Relaxed structures from a DFT study of these cases:
- dichlorobis(cyclopentadienyl)hafnium adsorbed on a full inhibitor layer of acetic acid (bound by AcOH → C2H3O2* + ½ H2; 7.4 per nm²) on bare W(110)
- the reaction [C2H3O2]* + HfCp2Cl2 → Cl* + [C2H3O2]Hf(C5H5)2Cl* (HfCp2Cl2 = dichlorobis(cyclopentadienyl)hafnium) at a full inhibitor layer of acetic acid (bound by AcOH → C2H3O2* + ½ H2; 7.4 per nm²) on bare W(110)
- the reaction HfCp2Cl2 → C10H9Cl2Hf* + H* (by C-H scission; HfCp2Cl2 = dichlorobis(cyclopentadienyl)hafnium) at a full inhibitor layer of acetic acid (bound by AcOH → C2H3O2* + ½ H2; 7.4 per nm²) on bare W(110)
- the reaction HfCp2Cl2 → Hf(C5H5)2Cl* + Cl* (HfCp2Cl2 = dichlorobis(cyclopentadienyl)hafnium) at a full inhibitor layer of acetic acid (bound by AcOH → C2H3O2* + ½ H2; 7.4 per nm²) on bare W(110)
- dichlorobis(cyclopentadienyl)hafnium adsorbed on a full inhibitor layer of acetic acid (bound by AcOH → C2H3O2* + ½ H2; 7.4 per nm²), less one molecule per cell, on bare W(110)
- the reaction HfCp2Cl2 → Hf(C5H5)2Cl* + Cl* (HfCp2Cl2 = dichlorobis(cyclopentadienyl)hafnium) at a full inhibitor layer of acetic acid (bound by AcOH → C2H3O2* + ½ H2; 7.4 per nm²), less one molecule per cell, on bare W(110)
- the reaction [C2H3O2]* + HfCp2Cl2 → Cl* + [C2H3O2]Hf(C5H5)2Cl* (HfCp2Cl2 = dichlorobis(cyclopentadienyl)hafnium) at a full inhibitor layer of acetic acid (bound by AcOH → C2H3O2* + ½ H2; 7.4 per nm²), less one molecule per cell, on bare W(110)
- the reaction HfCp2Cl2 → C10H9Cl2Hf* + H* (by C-H scission; HfCp2Cl2 = dichlorobis(cyclopentadienyl)hafnium) at a full inhibitor layer of acetic acid (bound by AcOH → C2H3O2* + ½ H2; 7.4 per nm²), less one molecule per cell, on bare W(110)

They can include metastable forms and reference structures, such as a clean host or a free molecule. Learned potentials proposed many of the starting structures, and made any amorphous part.

A slab (C32Cl2H43HfO22W84), relaxed in r2SCAN+rVV10 with the first 42 atoms held:
184
Lattice="12.9382 0 0 -5.9863 11.47 0 0 0 30" pbc="T T F"
W 3.862 0.273 6
W 11.586 0.819 6
W 6.373 1.365 6
W 1.159 1.912 6
W 8.883 2.458 6
W 3.669 3.004 6
W -1.545 3.55 6
W 6.179 4.096 6
W 0.965 4.643 6
W 8.69 5.189 6
W 3.476 5.735 6
W -1.738 6.281 6
W 5.986 6.827 6
W 0.772 7.374 6
W 8.497 7.92 6
W 3.283 8.466 6
W -1.931 9.012 6
W 5.793 9.558 6
W 0.579 10.104 6
W -4.635 10.651 6
W 3.09 11.197 6
W 0 0 8.235
W 7.724 0.546 8.235
W 2.51 1.092 8.235
W 10.235 1.639 8.235
W 5.021 2.185 8.235
W -0.193 2.731 8.235
W 7.531 3.277 8.235
W 2.317 3.823 8.235
W 10.042 4.37 8.235
W 4.828 4.916 8.235
W -0.386 5.462 8.235
W 7.338 6.008 8.235
W 2.124 6.554 8.235
W -3.09 7.101 8.235
W 4.635 7.647 8.235
W -0.579 8.193 8.235
W 7.145 8.739 8.235
W 1.931 9.285 8.235
W -3.283 9.832 8.235
W 4.441 10.378 8.235
W -0.772 10.924 8.235
W -1.554 3.552 10.449
W -1.928 9.011 10.449
W 3.856 0.274 10.466
W 11.586 0.813 10.457
W 6.37 1.365 10.481
W 1.159 1.917 10.459
W 8.881 2.455 10.458
W 3.673 3.013 10.47
W 6.171 4.092 10.477
W 0.974 4.641 10.463
W 8.68 5.192 10.457
W 3.483 5.731 10.47
W -1.728 6.286 10.455
W 5.978 6.824 10.474
W 0.777 7.37 10.478
W 8.501 7.92 10.454
W 3.282 8.463 10.467
W 5.796 9.564 10.472
W 0.578 10.106 10.461
W -4.628 10.652 10.459
W 3.088 11.195 10.454
W -0.218 2.734 12.63
W 10.037 4.368 12.637
W 12.923 0.024 12.66
W 7.727 0.523 12.681
W 2.528 1.078 12.668
W 10.193 1.659 12.662
W 5.023 2.182 12.691
W 7.513 3.268 12.669
W 2.295 3.832 12.689
W -0.398 5.472 12.654
W 7.361 5.983 12.659
W 2.142 6.543 12.683
W -3.095 7.119 12.653
W 4.666 7.655 12.674
W -0.581 8.184 12.684
W 7.155 8.764 12.651
W 1.969 9.26 12.661
W -3.289 9.826 12.68
W 4.44 10.405 12.676
W -0.754 10.889 12.654
W 4.813 4.929 12.781
O 12.707 0.013 14.73
O 2.527 0.821 14.742
O 10.147 1.945 14.739
O -0.13 2.836 14.7
O 7.332 3.119 14.735
O 1.947 3.609 14.72
O 9.979 4.164 14.709
O -0.425 5.674 14.719
O 7.647 6.071 14.708
O -3.265 6.979 14.708
O 6.971 8.693 14.716
O 2.05 9.027 14.732
O -3.269 10.07 14.74
O -0.546 10.897 14.718
O 7.507 0.261 14.764
O 5.279 2.254 14.774
O 4.878 5.012 14.751
O 2.246 6.812 14.77
O -0.618 7.894 14.762
O 4.91 7.856 14.764
O 4.645 10.674 14.751
C 10.006 3.058 15.322
C 0.909 3.206 15.32
C 8.656 6.523 15.316
C -0.581 6.768 15.34
C 2.258 7.941 15.346
C 5.936 8.317 15.347
C -3.337 11.181 15.341
C 0.523 11.191 15.33
C 5.639 11.206 15.328
C 6.326 2.665 15.359
C 4.842 5.095 16.05
H 2.756 5.045 16.335
H 3.528 3.481 16.424
C 3.634 4.526 16.71
O 5.743 5.577 16.731
C 11.528 0.111 16.772
H 11.643 1.19 16.828
C 0.884 3.146 16.814
C 9.85 3.101 16.81
C 8.677 6.561 16.808
C -0.702 6.684 16.827
C 2.544 8.005 16.814
C 5.941 8.464 16.834
C 0.577 10.836 16.782
C -3.276 11.19 16.834
C 6.421 2.596 16.851
H 0.359 9.772 16.865
H 7.204 1.887 17.12
H 9.04 3.785 17.056
H -1.421 5.905 17.075
H 3.25 7.222 17.085
H 8.855 7.591 17.125
H 2.947 8.986 17.054
H 5.078 9.047 17.146
H 3.302 0.569 17.179
H 9.637 2.114 17.21
H 1.675 2.488 17.177
H -0.078 2.776 17.153
H 6.707 3.577 17.228
H 1.065 4.128 17.249
H 9.515 5.966 17.168
H 7.742 6.185 17.21
H 6.858 8.954 17.153
H -2.855 10.255 17.2
H 1.557 11.051 17.204
H -4.287 11.31 17.232
H 4.577 11.294 17.185
H 5.476 2.292 17.296
H 10.766 3.489 17.264
H 0.251 6.375 17.26
H 5.865 7.477 17.285
H -1.016 7.635 17.254
H 6.35 11.132 17.348
H -0.197 11.373 17.332
H 1.635 7.859 17.398
H 3.714 4.622 17.788
H 5.727 4.343 19.149
H 4.332 6.589 19.156
Cl 3.515 2.387 19.689
Cl 1.594 5.522 19.747
C 5.427 4.882 20.033
C 4.687 6.075 20.035
Hf 3.195 4.32 21.086
H 0.573 2.613 21.432
C 5.653 4.501 21.381
C 4.448 6.447 21.384
H 6.184 3.62 21.709
H 3.893 7.313 21.713
C 1.271 3.069 22.117
C 5.076 5.489 22.213
H 2.801 1.479 22.395
H 0.431 5.108 22.396
C 2.45 2.472 22.622
C 1.2 4.387 22.623
H 5.098 5.503 23.291
C 3.123 3.428 23.409
C 2.347 4.62 23.407
H 4.057 3.276 23.927
H 2.585 5.536 23.926

A slab (C32Cl2H43HfO22W84), relaxed in r2SCAN+rVV10 with the first 42 atoms held:
184
Lattice="12.9382 0 0 -5.9863 11.47 0 0 0 30" pbc="T T F"
W 3.862 0.273 6
W 11.586 0.819 6
W 6.373 1.365 6
W 1.159 1.912 6
W 8.883 2.458 6
W 3.669 3.004 6
W -1.545 3.55 6
W 6.179 4.096 6
W 0.965 4.643 6
W 8.69 5.189 6
W 3.476 5.735 6
W -1.738 6.281 6
W 5.986 6.827 6
W 0.772 7.374 6
W 8.497 7.92 6
W 3.283 8.466 6
W -1.931 9.012 6
W 5.793 9.558 6
W 0.579 10.104 6
W -4.635 10.651 6
W 3.09 11.197 6
W 0 0 8.235
W 7.724 0.546 8.235
W 2.51 1.092 8.235
W 10.235 1.639 8.235
W 5.021 2.185 8.235
W -0.193 2.731 8.235
W 7.531 3.277 8.235
W 2.317 3.823 8.235
W 10.042 4.37 8.235
W 4.828 4.916 8.235
W -0.386 5.462 8.235
W 7.338 6.008 8.235
W 2.124 6.554 8.235
W -3.09 7.101 8.235
W 4.635 7.647 8.235
W -0.579 8.193 8.235
W 7.145 8.739 8.235
W 1.931 9.285 8.235
W -3.283 9.832 8.235
W 4.441 10.378 8.235
W -0.772 10.924 8.235
W -1.554 3.553 10.45
W 3.856 0.274 10.465
W 11.586 0.814 10.457
W 6.37 1.363 10.48
W 1.159 1.918 10.458
W 8.881 2.455 10.458
W 3.673 3.012 10.468
W 6.172 4.092 10.476
W 0.973 4.64 10.463
W 8.681 5.192 10.457
W 3.483 5.731 10.469
W -1.729 6.286 10.456
W 5.978 6.825 10.472
W 0.777 7.371 10.477
W 8.501 7.92 10.456
W 3.282 8.463 10.468
W -1.928 9.012 10.451
W 5.796 9.564 10.472
W 0.578 10.105 10.462
W -4.628 10.652 10.46
W 3.089 11.194 10.455
W -0.217 2.735 12.633
W 10.037 4.37 12.638
W -0.014 0.025 12.657
W 7.728 0.52 12.679
W 2.528 1.085 12.668
W 10.194 1.66 12.662
W 5.026 2.177 12.688
W 7.515 3.268 12.666
W 2.291 3.834 12.689
W -0.4 5.475 12.655
W 7.361 5.982 12.657
W 2.142 6.543 12.681
W -3.098 7.121 12.656
W 4.667 7.654 12.673
W -0.581 8.185 12.683
W 7.154 8.762 12.653
W 1.971 9.257 12.666
W -3.291 9.83 12.682
W 4.441 10.404 12.676
W -0.754 10.888 12.657
W 4.814 4.926 12.772
O 12.714 0.018 14.727
O 2.521 0.836 14.741
O 10.147 1.947 14.74
O -0.128 2.845 14.704
O 7.34 3.119 14.736
O 1.932 3.662 14.725
O 9.979 4.167 14.71
O 4.86 5 14.742
O -0.433 5.68 14.724
O 7.639 6.063 14.708
O -3.277 6.982 14.713
O 6.967 8.69 14.719
O 2.057 9.008 14.735
O -3.277 10.085 14.743
O -0.542 10.892 14.721
O 7.513 0.251 14.763
O 5.297 2.235 14.769
O 2.252 6.792 14.766
O -0.622 7.9 14.76
O 4.905 7.86 14.759
O 4.65 10.683 14.752
C 10.008 3.061 15.323
C 0.898 3.249 15.324
C 8.643 6.524 15.318
C -0.591 6.776 15.341
C 2.266 7.919 15.347
C 5.927 8.323 15.347
C -3.351 11.195 15.342
C 0.53 11.181 15.331
C 5.646 11.216 15.326
C 6.341 2.649 15.357
C 4.853 5.024 16.039
H 3.594 3.309 16.227
H 2.851 4.852 16.595
C 3.76 4.266 16.712
O 5.681 5.632 16.715
C 11.538 0.135 16.767
H 11.675 1.213 16.814
C 6.438 2.567 16.85
C 9.852 3.106 16.811
C 0.86 3.221 16.82
C 8.651 6.566 16.81
C -0.739 6.704 16.826
C 2.552 7.971 16.814
C 5.915 8.496 16.831
C 0.592 10.816 16.78
C -3.305 11.215 16.836
H 0.387 9.747 16.855
H 7.263 1.904 17.109
H 9.024 3.769 17.054
H -1.475 5.937 17.065
H 3.267 7.196 17.084
H 8.883 7.584 17.13
H 2.939 8.954 17.07
H 5.07 9.118 17.114
H 1.693 0.009 17.221
H 3.374 0.518 17.173
H 9.666 2.116 17.217
H 1.678 2.616 17.212
H -0.087 2.812 17.157
H 6.659 3.558 17.247
H 0.982 4.224 17.228
H 9.447 5.923 17.183
H 7.693 6.24 17.201
H -1.05 7.662 17.237
H 6.844 8.957 17.156
H -3.009 10.242 17.223
H 1.57 11.037 17.2
H 4.581 11.34 17.18
H 5.511 2.197 17.284
H 10.758 3.52 17.262
H 0.202 6.389 17.282
H 5.787 7.525 17.301
H 6.35 11.145 17.347
H -0.187 11.337 17.337
H 1.642 7.807 17.394
H 3.98 4.147 17.768
H 5.411 5.425 18.888
Cl 2.303 5.671 19.733
Cl 3.353 2.158 19.767
H 6.143 3.009 19.755
C 5.512 5.127 19.926
C 5.911 3.856 20.381
Hf 3.518 4.138 21.129
C 5.26 5.932 21.068
H 4.918 6.956 21.051
H 0.675 2.804 21.478
C 5.884 3.855 21.796
C 1.391 3.245 22.154
C 5.504 5.156 22.22
H 0.799 5.383 22.18
H 6.136 3.023 22.436
C 1.458 4.603 22.522
H 2.699 1.52 22.675
C 2.466 2.568 22.782
H 5.41 5.487 23.242
C 2.592 4.782 23.345
C 3.206 3.511 23.52
H 2.916 5.713 23.783
H 4.086 3.308 24.11

A slab (C30Cl2H40HfO20W84), relaxed in r2SCAN+rVV10 with the first 42 atoms held:
177
Lattice="12.9382 0 0 -5.9863 11.47 0 0 0 30" pbc="T T F"
W 3.862 0.273 6
W 11.586 0.819 6
W 6.373 1.365 6
W 1.159 1.912 6
W 8.883 2.458 6
W 3.669 3.004 6
W -1.545 3.55 6
W 6.179 4.096 6
W 0.965 4.643 6
W 8.69 5.189 6
W 3.476 5.735 6
W -1.738 6.281 6
W 5.986 6.827 6
W 0.772 7.374 6
W 8.497 7.92 6
W 3.283 8.466 6
W -1.931 9.012 6
W 5.793 9.558 6
W 0.579 10.104 6
W -4.635 10.651 6
W 3.09 11.197 6
W 0 0 8.235
W 7.724 0.546 8.235
W 2.51 1.092 8.235
W 10.235 1.639 8.235
W 5.021 2.185 8.235
W -0.193 2.731 8.235
W 7.531 3.277 8.235
W 2.317 3.823 8.235
W 10.042 4.37 8.235
W 4.828 4.916 8.235
W -0.386 5.462 8.235
W 7.338 6.008 8.235
W 2.124 6.554 8.235
W -3.09 7.101 8.235
W 4.635 7.647 8.235
W -0.579 8.193 8.235
W 7.145 8.739 8.235
W 1.931 9.285 8.235
W -3.283 9.832 8.235
W 4.441 10.378 8.235
W -0.772 10.924 8.235
W 3.858 0.274 10.469
W 11.592 0.816 10.469
W 6.375 1.364 10.485
W 1.156 1.918 10.472
W 8.887 2.456 10.466
W 3.67 3.005 10.459
W -1.552 3.548 10.466
W 6.179 4.089 10.468
W 0.967 4.639 10.467
W 8.683 5.19 10.462
W 3.477 5.734 10.468
W -1.736 6.283 10.462
W 5.973 6.812 10.451
W 0.771 7.369 10.479
W 8.495 7.922 10.457
W 3.278 8.465 10.463
W -1.929 9.014 10.452
W 5.798 9.561 10.463
W 0.578 10.109 10.465
W -4.62 10.671 10.454
W 3.093 11.194 10.458
W 7.154 8.749 12.535
W 12.929 -0.001 12.68
W 7.734 0.533 12.688
W 2.528 1.08 12.68
W 10.218 1.647 12.676
W 5.011 2.199 12.688
W -0.181 2.724 12.678
W 7.511 3.292 12.671
W 2.315 3.836 12.688
W 10.035 4.36 12.671
W 4.811 4.936 12.68
W -0.415 5.467 12.664
W 7.346 6.015 12.661
W 2.117 6.55 12.672
W -3.11 7.113 12.655
W 4.676 7.652 12.663
W -0.592 8.191 12.681
W 1.957 9.268 12.663
W -3.294 9.831 12.686
W 4.449 10.368 12.684
W -0.758 10.9 12.662
O 10.234 1.896 14.747
O 7.3 3.224 14.741
O 9.988 4.113 14.75
O 4.888 5.228 14.75
O -0.469 5.681 14.729
O -3.292 7.01 14.73
O 1.972 9.032 14.732
O -0.559 10.963 14.724
O 7.492 0.332 14.776
O 2.516 0.823 14.754
O 5.234 2.386 14.769
O 0.035 2.861 14.759
O 2.097 3.715 14.754
O 7.536 6.306 14.759
O 2.141 6.808 14.766
O 4.791 7.459 14.764
O -0.662 7.901 14.759
O -3.295 10.069 14.758
O 4.625 10.504 14.754
O 6.722 11.267 14.775
C 10.084 3.002 15.348
C 8.579 6.728 15.345
C -0.649 6.776 15.34
C 2.098 7.935 15.345
C 0.489 11.308 15.345
C 6.251 2.861 15.353
C 1.071 3.285 15.353
C 4.884 6.34 15.353
C 5.653 10.913 15.361
C -3.359 11.183 15.356
C 6.253 2.999 16.842
C 10.036 2.987 16.841
C 1.072 3.275 16.85
C 5.012 6.313 16.844
C -0.856 6.699 16.818
C 8.527 6.961 16.822
C 2.208 8.005 16.836
C 0.477 11.105 16.828
C -3.32 11.183 16.85
C 5.626 10.949 16.858
H -1.66 5.991 17.026
H 0.076 10.113 17.036
H 6.613 3.993 17.104
H 6.005 5.946 17.097
H 7.643 7.556 17.058
H 3.042 8.661 17.091
H 12.064 0.405 17.214
H 3.047 0.664 17.218
H 9.618 2.044 17.192
H 0.868 2.263 17.204
H 5.257 2.837 17.25
H 11.053 3.077 17.231
H 2.032 3.615 17.232
H 9.457 3.828 17.215
H 0.272 3.925 17.213
H -3.523 7.481 17.167
H -1.107 7.671 17.237
H 1.303 8.459 17.238
H -2.712 10.356 17.21
H 4.601 10.867 17.215
H -4.337 11.045 17.229
H 1.475 11.216 17.248
H 5.782 0.35 17.291
H 6.955 2.284 17.273
H 4.285 5.618 17.265
H 0.047 6.31 17.294
H 2.352 7.021 17.272
H 4.882 7.305 17.267
H 6.213 10.114 17.252
H 8.44 6.011 17.355
H 0.535 7.902 19.316
Cl -2.303 8.843 19.624
Cl -2.611 5.22 19.735
H 0.314 5.266 19.698
C 0.446 7.404 20.268
C 0.331 6.019 20.469
H 7.914 7.047 21.136
Hf -1.885 7.026 21.159
C 0.352 8.045 21.532
H 0.392 9.11 21.705
C 0.153 5.786 21.857
C 8.664 7.117 21.908
H -3.889 9.301 22.03
H 0.026 4.822 22.326
H 9.029 4.984 22.436
C -3.674 8.305 22.38
C 0.199 7.041 22.514
C 9.257 6.026 22.593
C -2.686 7.955 23.325
C -2.698 6.539 23.462
H 0.122 7.202 23.577
H -2.046 8.641 23.858
H -2.068 5.958 24.118

A slab (C30Cl2H40HfO20W84), relaxed in r2SCAN+rVV10 with the first 42 atoms held:
177
Lattice="12.9382 0 0 -5.9863 11.47 0 0 0 30" pbc="T T F"
W 3.862 0.273 6
W 11.586 0.819 6
W 6.373 1.365 6
W 1.159 1.912 6
W 8.883 2.458 6
W 3.669 3.004 6
W -1.545 3.55 6
W 6.179 4.096 6
W 0.965 4.643 6
W 8.69 5.189 6
W 3.476 5.735 6
W -1.738 6.281 6
W 5.986 6.827 6
W 0.772 7.374 6
W 8.497 7.92 6
W 3.283 8.466 6
W -1.931 9.012 6
W 5.793 9.558 6
W 0.579 10.104 6
W -4.635 10.651 6
W 3.09 11.197 6
W 0 0 8.235
W 7.724 0.546 8.235
W 2.51 1.092 8.235
W 10.235 1.639 8.235
W 5.021 2.185 8.235
W -0.193 2.731 8.235
W 7.531 3.277 8.235
W 2.317 3.823 8.235
W 10.042 4.37 8.235
W 4.828 4.916 8.235
W -0.386 5.462 8.235
W 7.338 6.008 8.235
W 2.124 6.554 8.235
W -3.09 7.101 8.235
W 4.635 7.647 8.235
W -0.579 8.193 8.235
W 7.145 8.739 8.235
W 1.931 9.285 8.235
W -3.283 9.832 8.235
W 4.441 10.378 8.235
W -0.772 10.924 8.235
W 3.858 0.274 10.47
W 11.591 0.816 10.47
W 6.375 1.364 10.485
W 1.156 1.918 10.472
W 8.887 2.456 10.467
W 3.67 3.005 10.46
W -1.553 3.547 10.467
W 6.179 4.088 10.468
W 0.967 4.638 10.466
W 8.683 5.189 10.463
W 3.478 5.734 10.468
W -1.737 6.283 10.462
W 5.973 6.812 10.451
W 0.772 7.37 10.477
W 8.495 7.922 10.457
W 3.279 8.465 10.463
W -1.929 9.015 10.453
W 5.798 9.562 10.463
W 0.578 10.11 10.465
W -4.62 10.671 10.455
W 3.093 11.194 10.459
W 7.153 8.749 12.535
W 12.931 0 12.681
W 7.735 0.534 12.689
W 2.529 1.079 12.683
W 10.218 1.647 12.678
W 5.013 2.199 12.688
W -0.18 2.723 12.678
W 7.511 3.294 12.675
W 2.315 3.836 12.686
W 10.035 4.36 12.672
W 4.81 4.936 12.68
W -0.413 5.466 12.658
W 7.344 6.013 12.657
W 2.116 6.551 12.67
W -3.109 7.113 12.653
W 4.675 7.654 12.664
W -0.591 8.191 12.677
W 1.957 9.269 12.663
W -3.293 9.83 12.686
W 4.45 10.368 12.684
W -0.755 10.901 12.664
O 7.297 3.228 14.747
O -0.466 5.677 14.724
O -3.299 7.014 14.733
O 1.967 9.033 14.734
O -0.552 10.964 14.727
O 7.497 0.337 14.775
O 2.524 0.817 14.761
O 10.244 1.9 14.752
O 5.233 2.386 14.769
O 0.038 2.863 14.763
O 2.1 3.719 14.755
O 9.998 4.118 14.761
O 4.881 5.228 14.751
O 7.527 6.31 14.759
O 2.133 6.809 14.765
O 4.785 7.459 14.767
O -0.665 7.899 14.759
O -3.287 10.063 14.762
O 4.626 10.506 14.754
O 6.723 11.266 14.778
C 8.568 6.738 15.34
C -0.656 6.771 15.331
C 2.086 7.935 15.345
C 0.497 11.309 15.347
C 6.247 2.866 15.355
C 10.109 3.006 15.353
C 1.072 3.294 15.353
C 4.873 6.34 15.355
C 5.656 10.909 15.363
C -3.346 11.177 15.36
C 6.239 3.011 16.844
C 10.088 2.971 16.849
C 4.988 6.311 16.847
C -0.896 6.684 16.803
C 8.507 6.987 16.818
C 2.178 7.996 16.837
C 0.494 11.101 16.828
C 1.071 3.296 16.851
C 5.628 10.919 16.86
C -3.295 11.172 16.855
H -1.706 5.97 16.962
H 0.111 10.103 17.039
H 6.638 3.989 17.107
H 5.971 5.924 17.112
H 7.596 7.537 17.055
H -3.565 7.561 17.136
H 2.975 8.691 17.11
H 12.211 0.276 17.243
H 3.036 0.667 17.225
H 9.369 2.22 17.182
H 0.946 2.272 17.212
H 11.073 2.666 17.208
H 5.233 2.891 17.241
H 2.005 3.706 17.231
H 0.223 3.886 17.206
H -1.15 7.653 17.227
H 1.246 8.387 17.249
H 6.059 9.985 17.233
H -2.641 10.374 17.206
H -4.3 10.985 17.243
H 4.6 10.995 17.211
H 1.492 11.223 17.246
H 5.791 0.333 17.299
H 6.9 2.265 17.287
H 9.831 3.944 17.263
H 4.246 5.627 17.262
H -0.007 6.292 17.302
H 2.377 7.014 17.255
H 4.868 7.304 17.271
H 8.47 6.037 17.359
H -2.529 6.535 18.988
H 1.39 5.724 19.069
H -0.925 4.468 19.562
H 1.942 8.303 19.576
Cl -0.889 8.925 19.809
C -2.356 6.121 19.967
C 1.541 6.166 20.042
C -1.494 5.048 20.273
C 1.861 7.519 20.309
C -2.903 6.609 21.178
C 1.499 5.479 21.283
Hf -0.431 7.064 21.27
H -3.558 7.459 21.278
H 1.307 4.426 21.415
C -1.516 4.863 21.684
C 1.97 7.678 21.702
H -0.977 4.111 22.238
C -2.401 5.816 22.232
H 2.147 8.604 22.225
C 1.748 6.413 22.308
H -2.61 5.954 23.28
H 1.748 6.214 23.368
Cl -0.739 8.213 23.351

A slab (C30Cl2H40HfO20W84), relaxed in r2SCAN+rVV10 with the first 42 atoms held:
177
Lattice="12.9382 0 0 -5.9863 11.47 0 0 0 30" pbc="T T F"
W 3.862 0.273 6
W 11.586 0.819 6
W 6.373 1.365 6
W 1.159 1.912 6
W 8.883 2.458 6
W 3.669 3.004 6
W -1.545 3.55 6
W 6.179 4.096 6
W 0.965 4.643 6
W 8.69 5.189 6
W 3.476 5.735 6
W -1.738 6.281 6
W 5.986 6.827 6
W 0.772 7.374 6
W 8.497 7.92 6
W 3.283 8.466 6
W -1.931 9.012 6
W 5.793 9.558 6
W 0.579 10.104 6
W -4.635 10.651 6
W 3.09 11.197 6
W 0 0 8.235
W 7.724 0.546 8.235
W 2.51 1.092 8.235
W 10.235 1.639 8.235
W 5.021 2.185 8.235
W -0.193 2.731 8.235
W 7.531 3.277 8.235
W 2.317 3.823 8.235
W 10.042 4.37 8.235
W 4.828 4.916 8.235
W -0.386 5.462 8.235
W 7.338 6.008 8.235
W 2.124 6.554 8.235
W -3.09 7.101 8.235
W 4.635 7.647 8.235
W -0.579 8.193 8.235
W 7.145 8.739 8.235
W 1.931 9.285 8.235
W -3.283 9.832 8.235
W 4.441 10.378 8.235
W -0.772 10.924 8.235
W -1.93 9.009 10.449
W 3.857 0.274 10.467
W 11.59 0.817 10.458
W 6.371 1.364 10.48
W 1.161 1.919 10.465
W 8.883 2.457 10.459
W 3.673 3.008 10.463
W -1.551 3.553 10.457
W 6.175 4.089 10.473
W 0.971 4.638 10.463
W 8.68 5.191 10.462
W 3.48 5.732 10.46
W -1.733 6.283 10.459
W 5.979 6.826 10.468
W 0.772 7.37 10.475
W 8.498 7.917 10.458
W 3.28 8.466 10.462
W 5.796 9.565 10.472
W 0.577 10.107 10.461
W -4.627 10.653 10.46
W 3.091 11.197 10.452
W -0.012 0.025 12.658
W 7.733 0.524 12.676
W 2.535 1.079 12.68
W 10.209 1.658 12.659
W 5.024 2.171 12.689
W -0.193 2.738 12.659
W 7.514 3.271 12.671
W 2.312 3.832 12.69
W 10.038 4.365 12.653
W 4.805 4.935 12.735
W -0.405 5.47 12.661
W 7.345 5.983 12.668
W 2.13 6.549 12.668
W -3.107 7.112 12.662
W 4.654 7.665 12.658
W -0.59 8.184 12.681
W 7.15 8.761 12.653
W 1.964 9.269 12.658
W -3.289 9.822 12.672
W 4.44 10.411 12.675
W -0.75 10.886 12.661
O 12.719 0.002 14.724
O 10.195 1.919 14.729
O -0.034 2.884 14.737
O 7.318 3.131 14.73
O 2.042 3.688 14.731
O 9.978 4.134 14.737
O -0.438 5.684 14.726
O 7.609 6.049 14.742
O 2.193 6.817 14.732
O -3.294 6.952 14.73
O 4.863 7.918 14.714
O 6.956 8.672 14.732
O 2.026 9.035 14.729
O -3.295 10.046 14.723
O -0.523 10.898 14.727
O 7.521 0.287 14.751
O 2.498 0.797 14.758
O 5.288 2.212 14.758
O -0.638 7.902 14.757
O 4.655 10.668 14.752
Cl 4.738 5.057 15.09
C 6.285 2.725 15.345
C 10.032 3.019 15.332
C 1 3.312 15.335
C 8.637 6.481 15.336
C -0.595 6.78 15.343
C 2.208 7.933 15.327
C 5.91 8.271 15.327
C -3.413 11.144 15.34
C 0.539 11.229 15.331
C 5.664 11.167 15.332
C 6.292 2.839 16.837
C 9.885 3.002 16.821
C 0.988 3.367 16.826
C 8.683 6.436 16.83
C -0.725 6.71 16.83
C 2.464 7.953 16.798
C 5.912 8.187 16.816
C 0.599 10.955 16.8
C -3.441 11.094 16.832
C 5.623 11.442 16.802
H 11.808 1.035 16.948
H 0.312 9.917 16.964
H 9.07 3.663 17.109
H 6.595 3.854 17.096
H 9.467 5.748 17.138
H -1.494 5.98 17.078
H 3.018 7.057 17.072
H 5.756 7.146 17.099
H 3.02 8.853 17.051
H 1.855 0.364 17.23
H 9.683 1.993 17.17
H 0.944 2.347 17.216
H 5.303 2.638 17.242
H 0.1 3.895 17.172
H 1.883 3.863 17.2
H 7.733 6.107 17.243
H 8.946 7.421 17.219
H -0.988 7.679 17.249
H 6.851 8.546 17.227
H 5.084 8.758 17.229
H -3.715 10.095 17.167
H 1.599 11.136 17.188
H 4.653 11.185 17.222
H -2.442 11.323 17.211
H 5.863 0.111 17.328
H 7.024 2.148 17.261
H 10.803 3.367 17.289
H 0.204 6.347 17.272
H 6.412 10.887 17.31
H 1.528 7.973 17.357
H 4.799 5.307 17.813
H 3.292 2.024 18.252
C 4.861 5.445 18.884
C 3.184 2.143 19.318
H 3.545 7.211 19.279
H 6.303 3.864 19.524
H 0.981 2.411 19.589
C 4.247 6.483 19.651
C 5.674 4.698 19.789
C 1.957 2.28 20.03
H 5.268 1.903 20.088
C 4.221 2.059 20.293
Hf 3.317 4.322 20.335
Cl 1.213 5.478 20.268
C 4.629 6.334 20.999
C 5.502 5.225 21.093
C 2.241 2.336 21.406
C 3.643 2.219 21.581
H 4.284 6.938 21.825
H 5.976 4.865 21.994
H 1.519 2.502 22.192
H 4.166 2.191 22.525
